Relaxed structures from a DFT study of interstitial Zn at the Frank partial of interstitial type in Si (Fd-3m)

They can include metastable forms and reference structures, such as a clean host or a free molecule. Learned potentials proposed many of the starting structures, and made any amorphous part.

The defect in the dipole's cell (Si624Zn, charge +2), relaxed in r2SCAN:
625
Lattice="20.0514 -20.3168 -0.0005 20.2121 20.3168 -0.0013 0 0 15.3992" pbc="T T T"
Si 25.358 -12.396 0.019
Si 18.649 -9.756 0.017
Si 14.119 -9.157 0.003
Si 20.897 -9.011 0.038
Si 14.133 -6.766 0.042
Si 25.553 6.799 0.03
Si 18.796 9.02 0.038
Si 25.576 9.19 -0.002
Si 21.044 9.77 0.016
Si 14.339 12.391 0.015
Si 25.37 -10.053 0.056
Si 27.655 -9.529 0.1
Si 27.649 -7.148 0.113
Si 20.917 -6.66 0.077
Si 29.916 -6.578 0.122
Si 23.196 -5.977 0.096
Si 16.367 -5.896 0.066
Si 23.231 -3.602 0.135
Si 16.378 -3.516 0.117
Si 11.797 -2.807 0.119
Si 18.655 -2.738 0.126
Si 21.026 2.749 0.124
Si 27.892 2.806 0.115
Si 23.302 3.534 0.109
Si 16.448 3.604 0.138
Si 23.322 5.915 0.063
Si 16.492 5.979 0.098
Si 9.776 6.559 0.131
Si 18.771 6.669 0.077
Si 12.04 7.139 0.118
Si 12.037 9.52 0.1
Si 14.322 10.049 0.056
Si 29.932 -4.184 0.156
Si 25.518 -2.901 0.159
Si 18.702 -0.367 0.189
Si 20.976 0.378 0.185
Si 14.162 2.895 0.166
Si 9.757 4.163 0.176
Si 25.501 -0.48 0.27
Si 14.172 0.474 0.278
Si 11.912 -0.293 0.425
Si 27.761 0.278 0.409
Si 31.347 1.322 1.418
Si 8.299 -1.337 1.472
Si 6.012 -1.135 1.597
Si 33.752 -1.105 1.638
Si 33.659 1.162 1.625
Si 35.862 -1.947 1.732
Si 5.952 1.126 1.655
Si 3.842 1.957 1.739
Si 37.817 1.984 1.729
Si 22.09 18.348 1.732
Si 19.943 19.158 1.75
Si 19.751 -19.148 1.75
Si 17.568 -15.992 1.835
Si 6.385 -4.764 1.84
Si 8.503 -3.632 1.839
Si 31.22 3.71 1.835
Si 33.352 4.809 1.846
Si 22.132 16.007 1.834
Si 24.118 -16.061 1.869
Si 19.762 -15.201 1.854
Si 26.441 -13.253 1.944
Si 13.091 -13.181 1.862
Si 19.755 -12.871 1.897
Si 15.278 -12.218 1.887
Si 21.989 -12.146 1.919
Si 15.277 -9.861 1.924
Si 10.81 -9.558 1.887
Si 17.506 -9.012 1.946
Si 10.854 -7.181 1.885
Si 33.337 -4.752 1.885
Si 35.626 -4.248 1.866
Si 6.363 4.739 1.898
Si 28.823 7.244 1.858
Si 22.192 9.033 1.944
Si 28.881 9.621 1.881
Si 24.419 9.891 1.922
Si 17.706 12.152 1.918
Si 24.43 12.248 1.886
Si 19.939 12.882 1.896
Si 13.254 13.241 1.939
Si 26.612 13.227 1.864
Si 19.938 15.213 1.852
Si 28.739 -10.444 2.029
Si 22.006 -9.812 1.96
Si 24.281 -9.192 1.984
Si 31.001 -7.502 2.035
Si 24.295 -6.831 2.018
Si 17.517 -6.652 1.987
Si 26.576 -6.228 2.043
Si 12.977 -6.023 1.97
Si 19.779 -5.881 2.005
Si 12.964 -3.588 2.034
Si 19.806 -3.518 2.047
Si 15.225 -2.733 2.049
Si 24.446 2.749 2.042
Si 19.878 3.53 2.047
Si 26.696 3.635 1.987
Si 19.911 5.893 2.005
Si 26.708 6.069 1.961
Si 13.106 6.206 2.046
Si 22.172 6.671 1.984
Si 15.386 6.824 2.02
Si 8.694 7.493 2.041
Si 15.409 9.187 1.984
Si 17.683 9.817 1.96
Si 10.954 10.436 2.029
Si 26.595 -3.827 2.073
Si 28.878 -3.229 2.118
Si 22.093 -2.791 2.062
Si 22.109 -0.414 2.118
Si 17.566 0.423 2.122
Si 17.591 2.798 2.066
Si 10.79 3.156 2.135
Si 13.069 3.8 2.082
Si 15.3 -0.339 2.176
Si 24.373 0.35 2.159
Si 28.777 -0.806 2.39
Si 10.876 0.72 2.425
Si 30.91 -0.174 3.209
Si 8.825 -0.067 3.335
Si 5.036 -1.926 3.544
Zn 30.016 2.009 3.51
Si 34.672 1.962 3.542
Si 32.665 -1.672 3.596
Si 2.881 -1.159 3.647
Si 36.822 1.169 3.644
Si 7.151 1.597 3.575
Si 20.759 -18.341 3.68
Si 36.846 -1.145 3.663
Si 2.845 1.154 3.663
Si 18.934 18.352 3.679
Si 20.834 -16 3.775
Si 23.051 -15.262 3.797
Si 16.489 -15.216 3.77
Si 16.438 -12.895 3.81
Si 23.079 -12.949 3.841
Si 18.651 -12.093 3.827
Si 11.97 -10.181 3.817
Si 9.706 -6.534 3.803
Si 5.182 -4.215 3.756
Si 9.726 -4.144 3.788
Si 32.254 -3.933 3.82
Si 7.444 3.881 3.82
Si 34.534 4.247 3.765
Si 30.008 4.397 3.823
Si 30 6.748 3.797
Si 32.172 7.785 3.796
Si 27.736 10.258 3.815
Si 21.051 12.111 3.824
Si 27.783 12.622 3.794
Si 23.262 12.92 3.807
Si 16.615 12.955 3.839
Si 23.227 15.242 3.765
Si 16.647 15.27 3.794
Si 18.862 16.009 3.773
Si 25.359 -12.394 3.87
Si 25.371 -10.052 3.907
Si 18.65 -9.753 3.868
Si 14.132 -9.139 3.854
Si 20.899 -9.01 3.889
Si 14.138 -6.753 3.892
Si 20.916 -6.659 3.928
Si 23.197 -5.979 3.948
Si 16.372 -5.889 3.917
Si 23.321 5.915 3.914
Si 16.492 5.979 3.948
Si 18.77 6.669 3.927
Si 25.553 6.793 3.889
Si 18.796 9.019 3.888
Si 25.578 9.187 3.851
Si 21.044 9.771 3.866
Si 14.322 10.05 3.907
Si 14.338 12.393 3.869
Si 27.657 -9.527 3.951
Si 27.652 -7.145 3.967
Si 29.92 -6.575 3.979
Si 29.935 -4.176 4.022
Si 23.227 -3.603 3.986
Si 16.38 -3.512 3.967
Si 25.519 -2.914 4.011
Si 11.797 -2.808 3.97
Si 18.658 -2.735 3.977
Si 18.705 -0.365 4.04
Si 20.979 0.379 4.039
Si 21.029 2.75 3.976
Si 14.162 2.895 4.016
Si 27.785 2.862 3.953
Si 23.306 3.536 3.965
Si 16.448 3.604 3.989
Si 9.757 4.163 4.026
Si 9.776 6.559 3.981
Si 12.04 7.139 3.968
Si 12.037 9.521 3.951
Si 25.472 -0.491 4.112
Si 14.172 0.474 4.128
Si 11.911 -0.293 4.276
Si 27.747 0.213 4.265
Si 8.299 -1.337 5.322
Si 6.011 -1.135 5.447
Si 33.736 1.147 5.444
Si 31.456 1.34 5.406
Si 33.766 -1.115 5.55
Si 5.952 1.126 5.505
Si 19.75 -19.148 5.6
Si 35.871 -1.956 5.599
Si 3.842 1.957 5.589
Si 37.816 1.985 5.584
Si 22.09 18.348 5.581
Si 19.943 19.158 5.6
Si 24.118 -16.061 5.72
Si 17.571 -15.991 5.691
Si 19.764 -15.2 5.706
Si 13.091 -13.184 5.726
Si 19.757 -12.869 5.748
Si 15.277 -12.218 5.74
Si 10.811 -9.558 5.746
Si 10.854 -7.181 5.739
Si 6.385 -4.764 5.69
Si 35.63 -4.255 5.72
Si 8.503 -3.631 5.69
Si 31.207 3.69 5.714
Si 6.362 4.739 5.748
Si 33.334 4.807 5.694
Si 28.883 9.621 5.747
Si 24.43 12.248 5.735
Si 19.94 12.882 5.746
Si 26.612 13.227 5.716
Si 19.938 15.213 5.703
Si 22.132 16.006 5.684
Si 26.441 -13.253 5.794
Si 21.992 -12.143 5.769
Si 15.276 -9.861 5.777
Si 22.01 -9.808 5.811
Si 24.286 -9.185 5.834
Si 17.505 -9.012 5.797
Si 17.517 -6.651 5.838
Si 12.977 -6.023 5.822
Si 33.339 -4.754 5.757
Si 26.715 6.059 5.815
Si 22.173 6.671 5.836
Si 28.827 7.244 5.76
Si 22.192 9.033 5.795
Si 15.409 9.187 5.835
Si 17.683 9.817 5.81
Si 24.419 9.891 5.773
Si 17.706 12.152 5.768
Si 13.254 13.24 5.798
Si 28.739 -10.445 5.88
Si 31.001 -7.503 5.891
Si 24.303 -6.822 5.87
Si 26.585 -6.21 5.895
Si 19.779 -5.881 5.857
Si 26.616 -3.802 5.931
Si 12.965 -3.588 5.886
Si 19.806 -3.518 5.898
Si 22.094 -2.79 5.916
Si 15.225 -2.733 5.899
Si 24.455 2.745 5.896
Si 17.591 2.798 5.916
Si 19.878 3.531 5.897
Si 26.715 3.618 5.93
Si 13.069 3.8 5.932
Si 19.912 5.894 5.855
Si 13.106 6.206 5.896
Si 15.386 6.824 5.87
Si 8.694 7.493 5.891
Si 10.954 10.436 5.88
Si 28.898 -3.171 5.98
Si 22.117 -0.414 5.969
Si 15.3 -0.339 6.026
Si 24.384 0.348 6.026
Si 17.566 0.423 5.973
Si 10.79 3.156 5.986
Si 28.801 -0.73 6.282
Si 10.875 0.72 6.275
Si 8.824 -0.067 7.185
Si 30.844 0.052 7.215
Si 5.035 -1.927 7.394
Si 32.534 -1.598 7.444
Si 7.149 1.597 7.426
Si 34.664 1.948 7.413
Si 20.758 -18.341 7.531
Si 2.88 -1.159 7.498
Si 36.857 -1.144 7.523
Si 2.844 1.154 7.514
Si 36.819 1.169 7.5
Si 18.941 18.35 7.533
Si 20.835 -16 7.627
Si 23.051 -15.262 7.648
Si 16.475 -15.22 7.618
Si 5.182 -4.216 7.606
Si 9.726 -4.144 7.638
Si 34.518 4.237 7.615
Si 27.783 12.625 7.647
Si 23.227 15.241 7.615
Si 16.648 15.266 7.649
Si 18.863 16.008 7.624
Si 16.436 -12.899 7.662
Si 23.079 -12.949 7.691
Si 25.359 -12.394 7.72
Si 18.649 -12.094 7.677
Si 11.957 -10.22 7.669
Si 18.65 -9.754 7.719
Si 14.119 -9.157 7.705
Si 20.899 -9.009 7.739
Si 14.133 -6.765 7.743
Si 9.705 -6.532 7.655
Si 32.247 -3.886 7.669
Si 7.444 3.881 7.67
Si 29.956 4.174 7.66
Si 29.996 6.567 7.655
Si 25.558 6.792 7.742
Si 32.127 7.732 7.652
Si 18.797 9.02 7.738
Si 25.578 9.186 7.701
Si 21.044 9.77 7.717
Si 27.734 10.262 7.673
Si 21.051 12.11 7.675
Si 14.339 12.39 7.724
Si 23.263 12.919 7.657
Si 16.616 12.953 7.691
Si 25.372 -10.051 7.757
Si 27.656 -9.525 7.801
Si 27.651 -7.143 7.817
Si 20.919 -6.658 7.778
Si 29.916 -6.566 7.828
Si 23.198 -5.973 7.798
Si 16.368 -5.895 7.767
Si 23.237 -3.598 7.837
Si 16.378 -3.516 7.817
Si 11.797 -2.808 7.82
Si 18.656 -2.738 7.827
Si 21.03 2.749 7.825
Si 27.901 2.814 7.835
Si 23.308 3.533 7.818
Si 16.449 3.604 7.839
Si 23.325 5.914 7.763
Si 16.493 5.979 7.799
Si 9.776 6.559 7.831
Si 18.771 6.669 7.777
Si 12.04 7.139 7.818
Si 12.037 9.52 7.802
Si 14.322 10.048 7.759
Si 29.935 -4.168 7.875
Si 25.523 -2.893 7.865
Si 18.705 -0.366 7.889
Si 20.98 0.378 7.888
Si 14.162 2.894 7.866
Si 9.756 4.163 7.876
Si 25.507 -0.472 7.978
Si 14.172 0.474 7.978
Si 11.911 -0.293 8.125
Si 27.764 0.296 8.127
Si 8.298 -1.337 9.172
Si 31.388 1.355 9.18
Si 6.011 -1.135 9.296
Si 33.675 1.144 9.303
Si 35.848 -1.952 9.441
Si 33.74 -1.117 9.367
Si 5.948 1.126 9.356
Si 3.838 1.956 9.441
Si 37.815 1.984 9.438
Si 22.091 18.348 9.433
Si 19.749 -19.148 9.452
Si 17.563 -15.992 9.539
Si 6.385 -4.765 9.542
Si 8.502 -3.631 9.54
Si 31.194 3.651 9.55
Si 33.308 4.789 9.544
Si 22.131 16.007 9.534
Si 19.945 19.158 9.454
Si 24.118 -16.062 9.57
Si 19.759 -15.2 9.555
Si 26.441 -13.253 9.644
Si 13.085 -13.201 9.57
Si 19.756 -12.87 9.598
Si 15.267 -12.225 9.589
Si 21.991 -12.143 9.619
Si 15.274 -9.868 9.626
Si 10.808 -9.568 9.592
Si 17.502 -9.015 9.646
Si 10.855 -7.189 9.588
Si 33.333 -4.738 9.598
Si 35.627 -4.251 9.568
Si 6.362 4.739 9.598
Si 28.836 7.216 9.588
Si 22.193 9.031 9.645
Si 28.887 9.597 9.59
Si 24.421 9.889 9.624
Si 17.707 12.151 9.619
Si 24.431 12.247 9.586
Si 19.939 12.882 9.596
Si 26.612 13.226 9.568
Si 13.251 13.253 9.644
Si 19.938 15.212 9.554
Si 28.739 -10.444 9.729
Si 22.009 -9.809 9.66
Si 24.285 -9.184 9.684
Si 31 -7.498 9.738
Si 24.304 -6.822 9.719
Si 17.516 -6.654 9.688
Si 26.584 -6.207 9.744
Si 12.976 -6.027 9.671
Si 19.778 -5.882 9.706
Si 12.964 -3.591 9.735
Si 19.807 -3.519 9.747
Si 15.225 -2.734 9.749
Si 24.462 2.746 9.748
Si 19.88 3.53 9.747
Si 26.719 3.611 9.738
Si 19.913 5.893 9.705
Si 26.718 6.049 9.667
Si 13.106 6.205 9.746
Si 22.175 6.669 9.686
Si 15.386 6.824 9.721
Si 8.693 7.494 9.74
Si 15.409 9.186 9.686
Si 17.683 9.816 9.66
Si 10.954 10.439 9.729
Si 26.617 -3.8 9.779
Si 28.896 -3.159 9.831
Si 22.095 -2.79 9.765
Si 22.115 -0.413 9.82
Si 17.567 0.422 9.822
Si 17.592 2.798 9.766
Si 10.79 3.156 9.835
Si 13.068 3.799 9.781
Si 15.301 -0.34 9.875
Si 24.379 0.351 9.872
Si 28.808 -0.721 10.122
Si 10.875 0.72 10.125
Si 8.824 -0.066 11.034
Si 30.858 0.069 11.028
Si 5.036 -1.924 11.244
Si 34.653 1.942 11.249
Si 32.532 -1.592 11.281
Si 2.881 -1.158 11.348
Si 36.806 1.169 11.348
Si 7.151 1.597 11.274
Si 20.751 -18.341 11.386
Si 36.843 -1.144 11.365
Si 2.838 1.155 11.367
Si 18.93 18.351 11.381
Si 20.832 -16 11.475
Si 23.049 -15.262 11.496
Si 16.468 -15.223 11.468
Si 16.433 -12.902 11.509
Si 23.078 -12.949 11.541
Si 18.646 -12.096 11.526
Si 11.955 -10.226 11.517
Si 9.705 -6.537 11.503
Si 5.18 -4.213 11.455
Si 9.726 -4.147 11.487
Si 32.246 -3.879 11.517
Si 7.444 3.881 11.519
Si 29.957 4.171 11.492
Si 34.512 4.232 11.457
Si 29.99 6.562 11.5
Si 32.122 7.727 11.495
Si 27.74 10.248 11.518
Si 21.051 12.11 11.524
Si 27.785 12.614 11.496
Si 23.262 12.92 11.506
Si 16.615 12.955 11.54
Si 23.226 15.242 11.464
Si 16.646 15.268 11.496
Si 18.861 16.009 11.473
Si 25.358 -12.394 11.569
Si 25.371 -10.051 11.606
Si 18.648 -9.756 11.567
Si 27.656 -9.525 11.65
Si 14.116 -9.159 11.553
Si 20.897 -9.01 11.588
Si 14.132 -6.768 11.592
Si 20.918 -6.659 11.627
Si 23.197 -5.974 11.647
Si 16.367 -5.897 11.616
Si 23.326 5.912 11.615
Si 16.493 5.978 11.648
Si 18.771 6.669 11.626
Si 25.56 6.787 11.59
Si 18.797 9.019 11.587
Si 25.58 9.18 11.552
Si 12.037 9.52 11.649
Si 21.044 9.77 11.566
Si 14.321 10.053 11.607
Si 14.336 12.396 11.569
Si 27.651 -7.144 11.664
Si 29.915 -6.566 11.676
Si 29.934 -4.169 11.717
Si 23.236 -3.599 11.686
Si 16.378 -3.517 11.666
Si 25.522 -2.892 11.711
Si 11.797 -2.81 11.669
Si 18.655 -2.738 11.676
Si 18.704 -0.367 11.739
Si 20.979 0.377 11.738
Si 21.032 2.749 11.676
Si 27.892 2.823 11.667
Si 14.162 2.894 11.715
Si 23.31 3.532 11.666
Si 16.448 3.603 11.687
Si 9.757 4.163 11.725
Si 9.776 6.559 11.68
Si 12.04 7.139 11.667
Si 25.506 -0.47 11.821
Si 14.172 0.473 11.827
Si 11.911 -0.294 11.975
Si 27.761 0.304 11.96
Si 8.3 -1.336 13.021
Si 31.385 1.356 13
Si 6.012 -1.135 13.147
Si 33.67 1.146 13.149
Si 33.735 -1.115 13.208
Si 5.952 1.126 13.205
Si 19.736 -19.148 13.307
Si 35.844 -1.951 13.289
Si 3.842 1.957 13.289
Si 37.798 1.982 13.289
Si 22.09 18.348 13.281
Si 19.943 19.158 13.298
Si 24.118 -16.061 13.418
Si 17.564 -15.993 13.384
Si 19.759 -15.201 13.404
Si 13.084 -13.201 13.413
Si 19.755 -12.871 13.446
Si 15.267 -12.225 13.436
Si 10.808 -9.569 13.44
Si 10.855 -7.19 13.437
Si 6.385 -4.763 13.388
Si 33.331 -4.737 13.444
Si 35.625 -4.251 13.417
Si 8.502 -3.631 13.388
Si 31.191 3.649 13.388
Si 6.362 4.739 13.447
Si 33.306 4.79 13.388
Si 28.84 7.209 13.437
Si 28.889 9.593 13.442
Si 24.43 12.249 13.434
Si 19.939 12.882 13.445
Si 26.611 13.229 13.412
Si 19.937 15.213 13.402
Si 22.131 16.007 13.384
Si 26.441 -13.253 13.493
Si 21.99 -12.145 13.468
Si 15.273 -9.868 13.474
Si 22.008 -9.81 13.509
Si 24.284 -9.186 13.533
Si 17.502 -9.015 13.495
Si 17.515 -6.654 13.536
Si 12.976 -6.027 13.52
Si 26.719 6.046 13.519
Si 22.173 6.671 13.533
Si 22.192 9.032 13.493
Si 15.409 9.186 13.532
Si 17.683 9.817 13.509
Si 24.418 9.892 13.469
Si 17.706 12.152 13.467
Si 13.25 13.253 13.493
Si 28.739 -10.445 13.577
Si 31 -7.503 13.582
Si 24.302 -6.824 13.568
Si 26.582 -6.211 13.592
Si 19.778 -5.882 13.555
Si 26.613 -3.805 13.624
Si 12.964 -3.591 13.584
Si 19.806 -3.519 13.596
Si 22.093 -2.791 13.612
Si 15.225 -2.735 13.598
Si 24.463 2.744 13.598
Si 17.59 2.798 13.615
Si 19.877 3.53 13.595
Si 26.723 3.606 13.579
Si 13.069 3.8 13.631
Si 19.912 5.893 13.554
Si 13.106 6.206 13.595
Si 15.386 6.824 13.569
Si 8.693 7.493 13.589
Si 10.954 10.436 13.577
Si 28.892 -3.169 13.673
Si 22.115 -0.415 13.67
Si 15.299 -0.34 13.725
Si 24.381 0.348 13.718
Si 17.565 0.422 13.671
Si 10.79 3.156 13.685
Si 28.786 -0.731 13.95
Si 10.876 0.72 13.974
Si 30.84 0.053 14.832
Si 8.825 -0.067 14.884
Si 5.036 -1.926 15.093
Si 32.527 -1.593 15.125
Si 7.152 1.597 15.124
Si 34.628 1.944 15.104
Si 20.759 -18.341 15.229
Si 2.881 -1.159 15.197
Si 36.852 -1.143 15.205
Si 2.845 1.154 15.213
Si 36.791 1.168 15.207
Si 18.937 18.352 15.228
Si 20.834 -16 15.323
Si 23.05 -15.262 15.346
Si 16.476 -15.221 15.315
Si 9.705 -6.532 15.349
Si 5.182 -4.215 15.305
Si 9.726 -4.143 15.336
Si 29.952 4.158 15.333
Si 34.519 4.237 15.295
Si 32.128 7.731 15.34
Si 27.782 12.626 15.341
Si 23.227 15.241 15.314
Si 16.646 15.27 15.344
Si 18.862 16.009 15.323
Si 16.435 -12.9 15.355
Si 23.078 -12.95 15.39
Si 18.648 -12.096 15.375
Si 11.958 -10.221 15.366
Si 32.243 -3.883 15.368
Si 7.444 3.881 15.369
Si 30 6.56 15.351
Si 27.733 10.264 15.356
Si 21.051 12.111 15.374
Si 23.262 12.92 15.356
Si 16.615 12.955 15.39
